Relaxed structures from a DFT study of Ru(PF3)5 adsorbed on Ru(0001) precovered with 7.5 O per nm²

They can include metastable forms and reference structures, such as a clean host or a free molecule. Learned potentials proposed many of the starting structures, and made any amorphous part.

A slab (F15O12P5Ru101), relaxed in rev-vdW-DF2 with the first 50 atoms held:
133
Lattice="13.5531 0 0 -6.7765 11.7373 0 0 0 27.5" pbc="T T F"
Ru 0 1.565 6
Ru 2.711 1.565 6
Ru 5.421 1.565 6
Ru 8.132 1.565 6
Ru 10.842 1.565 6
Ru -1.355 3.912 6
Ru 1.355 3.912 6
Ru 4.066 3.912 6
Ru 6.777 3.912 6
Ru 9.487 3.912 6
Ru -2.711 6.26 6
Ru 0 6.26 6
Ru 2.711 6.26 6
Ru 5.421 6.26 6
Ru 8.132 6.26 6
Ru -4.066 8.607 6
Ru -1.355 8.607 6
Ru 1.355 8.607 6
Ru 4.066 8.607 6
Ru 6.776 8.607 6
Ru -5.421 10.955 6
Ru -2.711 10.955 6
Ru 0 10.955 6
Ru 2.711 10.955 6
Ru 5.421 10.955 6
Ru 1.355 0.782 8.138
Ru 4.066 0.782 8.138
Ru 6.777 0.782 8.138
Ru 9.487 0.782 8.138
Ru 12.198 0.782 8.138
Ru 0 3.13 8.138
Ru 2.711 3.13 8.138
Ru 5.421 3.13 8.138
Ru 8.132 3.13 8.138
Ru 10.843 3.13 8.138
Ru -1.355 5.477 8.138
Ru 1.355 5.477 8.138
Ru 4.066 5.477 8.138
Ru 6.777 5.477 8.138
Ru 9.487 5.477 8.138
Ru -2.711 7.825 8.138
Ru 0 7.825 8.138
Ru 2.711 7.825 8.138
Ru 5.421 7.825 8.138
Ru 8.132 7.825 8.138
Ru -4.066 10.172 8.138
Ru -1.355 10.172 8.138
Ru 1.355 10.172 8.138
Ru 4.066 10.172 8.138
Ru 6.777 10.172 8.138
Ru 5.417 1.549 10.279
Ru 0.019 1.561 10.296
Ru 2.707 1.575 10.255
Ru 8.149 1.579 10.276
Ru 10.834 1.567 10.286
Ru -1.355 3.904 10.292
Ru 1.373 3.92 10.252
Ru 4.053 3.895 10.3
Ru 6.79 3.908 10.277
Ru 9.481 3.906 10.25
Ru 8.126 6.245 10.286
Ru -2.709 6.277 10.3
Ru 0.016 6.26 10.26
Ru 2.697 6.251 10.301
Ru 5.434 6.268 10.259
Ru -4.057 8.599 10.254
Ru -1.344 8.596 10.254
Ru 1.346 8.598 10.304
Ru 4.081 8.614 10.263
Ru 6.766 8.598 10.296
Ru -2.719 10.947 10.312
Ru 5.409 10.949 10.28
Ru -5.42 10.96 10.257
Ru -0.007 10.955 10.286
Ru 2.72 10.955 10.265
Ru 12.191 0.836 12.334
Ru 4.151 0.74 12.399
Ru 6.691 0.733 12.402
Ru 1.327 0.754 12.421
Ru 9.507 0.773 12.431
Ru -0.072 3.068 12.402
Ru 5.388 3.11 12.365
Ru 10.941 3.114 12.403
Ru 2.752 3.157 12.442
Ru 4.017 5.443 12.381
Ru -1.382 5.479 12.374
Ru 6.773 5.514 12.44
Ru 9.526 5.491 12.374
Ru -2.761 7.806 12.426
Ru 0.058 7.838 12.443
Ru 2.659 7.792 12.387
Ru 8.111 7.766 12.377
Ru 1.313 10.144 12.375
Ru -4.102 10.15 12.433
Ru 4.11 10.181 12.44
Ru 6.716 10.167 12.371
Ru -1.347 10.261 12.393
Ru 8.142 3.131 12.474
Ru 1.398 5.493 12.467
Ru 5.463 7.844 12.452
O 2.809 1.524 13.604
O 8.066 1.481 13.619
O 1.275 3.844 13.623
O 6.688 3.909 13.627
O 9.652 3.973 13.636
O -0.064 6.226 13.643
O 5.348 6.238 13.64
O 4.017 8.571 13.622
O -1.345 8.702 13.593
O 2.677 10.907 13.616
O -4.148 8.537 13.666
O -5.536 10.918 13.656
F 5.758 11.219 15.537
F 8.093 6.763 15.625
F -3.074 10.782 15.669
F 0.908 0.83 16.04
F -3.261 7.54 16.217
F 5.268 8.049 16.29
P 6.88 11.358 16.656
P 8.811 7.615 16.754
P -3.608 10.576 17.13
Ru 7.952 9.564 17.492
P 5.956 8.533 17.611
F 3.358 0.305 17.653
F 12.767 0.462 17.659
F 8.913 6.434 17.801
F -2.326 9.924 17.753
F 4.745 9.311 18.236
F 5.845 7.201 18.432
P -5.425 9.722 19.714
F -4.153 10.41 20.358
F 7.024 10.505 20.53
F 8.125 8.41 20.596

A slab (F15O12P5Ru101), relaxed in rev-vdW-DF2 with the first 50 atoms held:
133
Lattice="13.5531 0 0 -6.7765 11.7373 0 0 0 27.5" pbc="T T F"
Ru 0 1.565 6
Ru 2.711 1.565 6
Ru 5.421 1.565 6
Ru 8.132 1.565 6
Ru 10.842 1.565 6
Ru -1.355 3.912 6
Ru 1.355 3.912 6
Ru 4.066 3.912 6
Ru 6.777 3.912 6
Ru 9.487 3.912 6
Ru -2.711 6.26 6
Ru 0 6.26 6
Ru 2.711 6.26 6
Ru 5.421 6.26 6
Ru 8.132 6.26 6
Ru -4.066 8.607 6
Ru -1.355 8.607 6
Ru 1.355 8.607 6
Ru 4.066 8.607 6
Ru 6.776 8.607 6
Ru -5.421 10.955 6
Ru -2.711 10.955 6
Ru 0 10.955 6
Ru 2.711 10.955 6
Ru 5.421 10.955 6
Ru 1.355 0.782 8.138
Ru 4.066 0.782 8.138
Ru 6.777 0.782 8.138
Ru 9.487 0.782 8.138
Ru 12.198 0.782 8.138
Ru 0 3.13 8.138
Ru 2.711 3.13 8.138
Ru 5.421 3.13 8.138
Ru 8.132 3.13 8.138
Ru 10.843 3.13 8.138
Ru -1.355 5.477 8.138
Ru 1.355 5.477 8.138
Ru 4.066 5.477 8.138
Ru 6.777 5.477 8.138
Ru 9.487 5.477 8.138
Ru -2.711 7.825 8.138
Ru 0 7.825 8.138
Ru 2.711 7.825 8.138
Ru 5.421 7.825 8.138
Ru 8.132 7.825 8.138
Ru -4.066 10.172 8.138
Ru -1.355 10.172 8.138
Ru 1.355 10.172 8.138
Ru 4.066 10.172 8.138
Ru 6.777 10.172 8.138
Ru 9.482 3.905 10.25
Ru 5.417 1.549 10.28
Ru 0.02 1.561 10.299
Ru 2.707 1.574 10.256
Ru 8.149 1.58 10.274
Ru 10.834 1.568 10.288
Ru -1.355 3.904 10.291
Ru 1.372 3.919 10.252
Ru 4.053 3.895 10.3
Ru 6.79 3.908 10.277
Ru 2.697 6.25 10.3
Ru 8.126 6.246 10.287
Ru -2.709 6.278 10.301
Ru 0.016 6.26 10.259
Ru 5.435 6.267 10.259
Ru -4.057 8.6 10.255
Ru -1.344 8.596 10.254
Ru 1.345 8.599 10.301
Ru 4.082 8.613 10.261
Ru 6.768 8.598 10.297
Ru -2.72 10.946 10.316
Ru 5.41 10.948 10.28
Ru -5.419 10.958 10.259
Ru -0.008 10.955 10.286
Ru 2.719 10.954 10.263
Ru 12.192 0.834 12.337
Ru 4.15 0.74 12.401
Ru 6.691 0.732 12.401
Ru 1.328 0.753 12.422
Ru 9.503 0.771 12.422
Ru -0.072 3.072 12.401
Ru 5.389 3.111 12.365
Ru 10.941 3.117 12.401
Ru 2.752 3.158 12.442
Ru 4.018 5.444 12.381
Ru -1.381 5.48 12.374
Ru 6.773 5.515 12.441
Ru 9.526 5.489 12.374
Ru -2.761 7.806 12.428
Ru 0.059 7.839 12.439
Ru 2.661 7.794 12.381
Ru 5.463 7.842 12.448
Ru 8.113 7.764 12.384
Ru -4.102 10.148 12.445
Ru 1.318 10.145 12.372
Ru 4.108 10.178 12.431
Ru 6.718 10.168 12.373
Ru -1.346 10.261 12.395
Ru 8.143 3.131 12.474
Ru 1.4 5.495 12.467
O 2.808 1.526 13.605
O 8.065 1.481 13.616
O 1.276 3.846 13.622
O 6.689 3.908 13.628
O 9.653 3.972 13.637
O -0.062 6.229 13.641
O 5.348 6.239 13.642
O 4.025 8.577 13.623
O -1.34 8.703 13.592
O 2.687 10.912 13.621
O -4.146 8.525 13.675
O -5.545 10.923 13.66
F 12.155 0.276 15.154
F 1.684 8.287 15.542
F 10.162 1.422 15.848
F 6.254 8.97 15.78
F 0.82 11.309 16.086
F 3.694 7.132 16.178
P 11.175 0.353 16.421
P 2.771 8.3 16.698
F 12.082 1.358 17.239
P 5.731 9.353 17.208
Ru 3.661 10.233 17.428
P 1.575 11.091 17.442
F 1.923 7.447 17.725
F 6.954 10.215 17.68
F 6.067 8.015 17.948
F 8.125 0.772 18.07
F 0.456 10.301 18.205
P 3.809 10.334 19.659
F 10.639 0.003 20.38
F 5.045 9.674 20.394
F 2.663 9.707 20.55

A slab (F15O12P5Ru101), relaxed in rev-vdW-DF2 with the first 50 atoms held:
133
Lattice="13.5531 0 0 -6.7765 11.7373 0 0 0 27.5" pbc="T T F"
Ru 0 1.565 6
Ru 2.711 1.565 6
Ru 5.421 1.565 6
Ru 8.132 1.565 6
Ru 10.842 1.565 6
Ru -1.355 3.912 6
Ru 1.355 3.912 6
Ru 4.066 3.912 6
Ru 6.777 3.912 6
Ru 9.487 3.912 6
Ru -2.711 6.26 6
Ru 0 6.26 6
Ru 2.711 6.26 6
Ru 5.421 6.26 6
Ru 8.132 6.26 6
Ru -4.066 8.607 6
Ru -1.355 8.607 6
Ru 1.355 8.607 6
Ru 4.066 8.607 6
Ru 6.776 8.607 6
Ru -5.421 10.955 6
Ru -2.711 10.955 6
Ru 0 10.955 6
Ru 2.711 10.955 6
Ru 5.421 10.955 6
Ru 1.355 0.782 8.138
Ru 4.066 0.782 8.138
Ru 6.777 0.782 8.138
Ru 9.487 0.782 8.138
Ru 12.198 0.782 8.138
Ru 0 3.13 8.138
Ru 2.711 3.13 8.138
Ru 5.421 3.13 8.138
Ru 8.132 3.13 8.138
Ru 10.843 3.13 8.138
Ru -1.355 5.477 8.138
Ru 1.355 5.477 8.138
Ru 4.066 5.477 8.138
Ru 6.777 5.477 8.138
Ru 9.487 5.477 8.138
Ru -2.711 7.825 8.138
Ru 0 7.825 8.138
Ru 2.711 7.825 8.138
Ru 5.421 7.825 8.138
Ru 8.132 7.825 8.138
Ru -4.066 10.172 8.138
Ru -1.355 10.172 8.138
Ru 1.355 10.172 8.138
Ru 4.066 10.172 8.138
Ru 6.777 10.172 8.138
Ru 9.481 3.905 10.249
Ru 5.416 1.549 10.279
Ru 0.02 1.561 10.299
Ru 2.707 1.574 10.256
Ru 8.149 1.58 10.275
Ru 10.834 1.568 10.286
Ru -1.354 3.904 10.29
Ru 1.372 3.919 10.252
Ru 4.053 3.895 10.3
Ru 6.79 3.908 10.277
Ru 2.697 6.25 10.3
Ru 8.126 6.247 10.287
Ru -2.709 6.278 10.3
Ru 0.016 6.261 10.259
Ru 5.435 6.267 10.259
Ru -4.057 8.601 10.255
Ru -1.344 8.596 10.254
Ru 1.345 8.598 10.302
Ru 4.082 8.613 10.261
Ru 6.768 8.599 10.299
Ru -2.72 10.947 10.315
Ru 5.41 10.949 10.282
Ru -5.419 10.958 10.26
Ru -0.007 10.954 10.285
Ru 2.72 10.953 10.263
Ru 12.191 0.837 12.338
Ru 4.152 0.74 12.402
Ru 6.693 0.734 12.396
Ru 1.328 0.754 12.423
Ru 9.505 0.77 12.422
Ru -0.072 3.071 12.401
Ru 5.39 3.11 12.366
Ru 10.941 3.118 12.398
Ru 2.752 3.157 12.442
Ru 4.018 5.443 12.38
Ru -1.38 5.481 12.373
Ru 6.773 5.513 12.442
Ru 9.526 5.492 12.373
Ru -2.76 7.806 12.428
Ru 0.06 7.838 12.443
Ru 2.659 7.791 12.385
Ru 5.464 7.841 12.449
Ru 8.113 7.764 12.384
Ru -4.102 10.149 12.444
Ru 1.318 10.145 12.371
Ru 4.108 10.177 12.431
Ru 6.716 10.169 12.378
Ru -1.346 10.261 12.392
Ru 8.144 3.13 12.475
Ru 1.399 5.494 12.467
O 2.81 1.525 13.605
O 8.073 1.479 13.62
O 1.276 3.845 13.622
O 6.689 3.907 13.63
O 9.654 3.975 13.634
O -0.063 6.227 13.644
O 5.347 6.237 13.641
O 4.02 8.567 13.619
O -1.341 8.704 13.591
O 2.687 10.911 13.621
O -4.145 8.526 13.672
O -5.544 10.925 13.66
F 11.737 0.811 15.206
F 0.098 11.018 15.533
F 5.23 10.235 15.776
F 2.056 8.774 15.89
F 6.864 1.53 16.371
F 9.533 2.957 16.391
P 4.689 11.561 16.443
P 7.406 0.104 16.779
F 12.784 0.214 17.224
P 2.498 9.356 17.277
Ru 2.736 11.589 17.533
F 3.724 8.423 17.553
P 9.691 2.096 17.686
F -0.554 11.448 17.753
F 11.036 2.703 18.215
F 1.433 8.632 18.175
F 8.691 2.868 18.615
P 2.927 11.354 19.75
F 3.602 10.05 20.339
F 10.521 0.689 20.577
F 1.638 11.338 20.666

A slab (F15O12P5Ru101), relaxed in rev-vdW-DF2 with the first 50 atoms held:
133
Lattice="13.5531 0 0 -6.7765 11.7373 0 0 0 27.5" pbc="T T F"
Ru 0 1.565 6
Ru 2.711 1.565 6
Ru 5.421 1.565 6
Ru 8.132 1.565 6
Ru 10.842 1.565 6
Ru -1.355 3.912 6
Ru 1.355 3.912 6
Ru 4.066 3.912 6
Ru 6.777 3.912 6
Ru 9.487 3.912 6
Ru -2.711 6.26 6
Ru 0 6.26 6
Ru 2.711 6.26 6
Ru 5.421 6.26 6
Ru 8.132 6.26 6
Ru -4.066 8.607 6
Ru -1.355 8.607 6
Ru 1.355 8.607 6
Ru 4.066 8.607 6
Ru 6.776 8.607 6
Ru -5.421 10.955 6
Ru -2.711 10.955 6
Ru 0 10.955 6
Ru 2.711 10.955 6
Ru 5.421 10.955 6
Ru 1.355 0.782 8.138
Ru 4.066 0.782 8.138
Ru 6.777 0.782 8.138
Ru 9.487 0.782 8.138
Ru 12.198 0.782 8.138
Ru 0 3.13 8.138
Ru 2.711 3.13 8.138
Ru 5.421 3.13 8.138
Ru 8.132 3.13 8.138
Ru 10.843 3.13 8.138
Ru -1.355 5.477 8.138
Ru 1.355 5.477 8.138
Ru 4.066 5.477 8.138
Ru 6.777 5.477 8.138
Ru 9.487 5.477 8.138
Ru -2.711 7.825 8.138
Ru 0 7.825 8.138
Ru 2.711 7.825 8.138
Ru 5.421 7.825 8.138
Ru 8.132 7.825 8.138
Ru -4.066 10.172 8.138
Ru -1.355 10.172 8.138
Ru 1.355 10.172 8.138
Ru 4.066 10.172 8.138
Ru 6.777 10.172 8.138
Ru 0.014 1.563 10.298
Ru 2.712 1.564 10.267
Ru 5.406 1.554 10.288
Ru 8.145 1.578 10.275
Ru 10.834 1.568 10.288
Ru -1.356 3.902 10.294
Ru 1.367 3.918 10.253
Ru 4.053 3.895 10.296
Ru 6.793 3.914 10.277
Ru 9.484 3.906 10.251
Ru 8.132 6.246 10.287
Ru -2.717 6.259 10.294
Ru 0.014 6.263 10.264
Ru 2.698 6.251 10.298
Ru 5.432 6.269 10.262
Ru -4.057 8.617 10.295
Ru -1.34 8.609 10.253
Ru 1.345 8.598 10.298
Ru 4.084 8.614 10.261
Ru 6.767 8.602 10.283
Ru -0.016 10.946 10.296
Ru 5.416 10.944 10.284
Ru -5.417 10.953 10.259
Ru -2.707 10.951 10.267
Ru 2.722 10.954 10.261
Ru 12.185 0.829 12.34
Ru 8.173 7.782 12.335
Ru 6.732 0.756 12.375
Ru 9.502 0.771 12.42
Ru -0.078 3.072 12.398
Ru 2.751 3.139 12.442
Ru 5.38 3.105 12.375
Ru 10.934 3.112 12.399
Ru 4.014 5.444 12.375
Ru -1.383 5.461 12.373
Ru 6.775 5.497 12.429
Ru 9.517 5.559 12.399
Ru -2.801 7.785 12.399
Ru 0.046 7.846 12.448
Ru 2.663 7.797 12.381
Ru 5.448 7.854 12.442
Ru 1.302 10.143 12.378
Ru 6.744 10.149 12.369
Ru -1.322 10.194 12.441
Ru 4.106 10.174 12.432
Ru 1.302 0.765 12.451
Ru 4.121 0.809 12.462
Ru 8.131 3.129 12.472
Ru 1.403 5.499 12.453
Ru -4.107 10.129 12.455
O 8.079 1.485 13.631
O 1.283 3.862 13.606
O 6.685 3.906 13.637
O 9.641 3.996 13.608
O -0.049 6.227 13.623
O 5.36 6.247 13.619
O -1.429 8.561 13.605
O 4.021 8.583 13.636
O 2.683 10.911 13.62
O 2.722 1.579 13.656
O -5.547 10.882 13.674
O -2.687 10.948 13.656
F 12.16 0.34 15.14
F 1.684 8.36 15.556
F 10.173 1.509 15.813
F 6.231 8.994 15.827
F 0.791 11.342 16.066
F 3.692 7.219 16.225
P 11.176 0.441 16.404
P 2.763 8.394 16.718
F 12.088 1.451 17.21
P 5.718 9.451 17.237
Ru 3.649 10.338 17.429
P 1.562 11.196 17.422
F 6.944 10.335 17.655
F 1.91 7.559 17.755
F 8.117 0.905 17.982
F 6.06 8.151 18.042
F 0.454 10.441 18.237
P 3.787 10.476 19.659
F 10.264 0.118 20.373
F 5.158 10.152 20.378
F 2.853 9.584 20.57
